Relaxed structures from a DFT study of gaseous ZnCpCl; name: chloro(cyclopentadienyl)zinc

They can include metastable forms and fragments. An ion may have rearranged or come apart. Learned potentials proposed many of the starting structures.

The neutral form of ZnCpCl (5 C, 1 Cl, 5 H and 1 Zn atoms, singlet), relaxed in ωB97X-D3(BJ):
12
pbc="F F F"
Zn 0.866 0.412 1.002
C 0.632 -0.273 -1.108
C -0.139 0.908 -0.926
C -1.138 0.635 0.049
C -0.984 -0.715 0.471
C 0.111 -1.277 -0.245
H 1.465 -0.389 -1.786
H 0.004 1.846 -1.443
H -1.885 1.329 0.405
H -1.594 -1.226 1.201
H 0.477 -2.288 -0.153
Cl 2.185 1.04 2.534

The cation of ZnCpCl (5 C, 1 Cl, 5 H and 1 Zn atoms, charge +1, doublet), relaxed in ωB97X-D3(BJ):
12
pbc="F F F"
Zn 0.775 1.444 1.419
C -1.103 -1.094 -0.196
C 0.185 -1.465 -0.522
C 0.959 -0.289 -0.723
C 0.149 0.876 -0.413
C -1.175 0.327 -0.182
H -1.93 -1.758 0.014
H 0.558 -2.476 -0.617
H 1.985 -0.262 -1.072
H 0.275 1.804 -0.972
H -2.079 0.91 -0.042
Cl 1.402 1.983 3.306

The anion of ZnCpCl (5 C, 1 Cl, 5 H and 1 Zn atoms, charge -1, doublet), relaxed in ωB97X-D3(BJ):
12
pbc="F F F"
Zn 0.714 0.891 1.555
C -0.849 -1.38 -0.03
C 0.521 -1.287 -0.327
C 0.825 0.065 -0.6
C -0.389 0.815 -0.461
C -1.41 -0.095 -0.105
H -1.37 -2.28 0.274
H 1.233 -2.104 -0.324
H 1.773 0.461 -0.942
H -0.504 1.868 -0.683
H -2.442 0.166 0.095
Cl 1.897 2.882 1.548
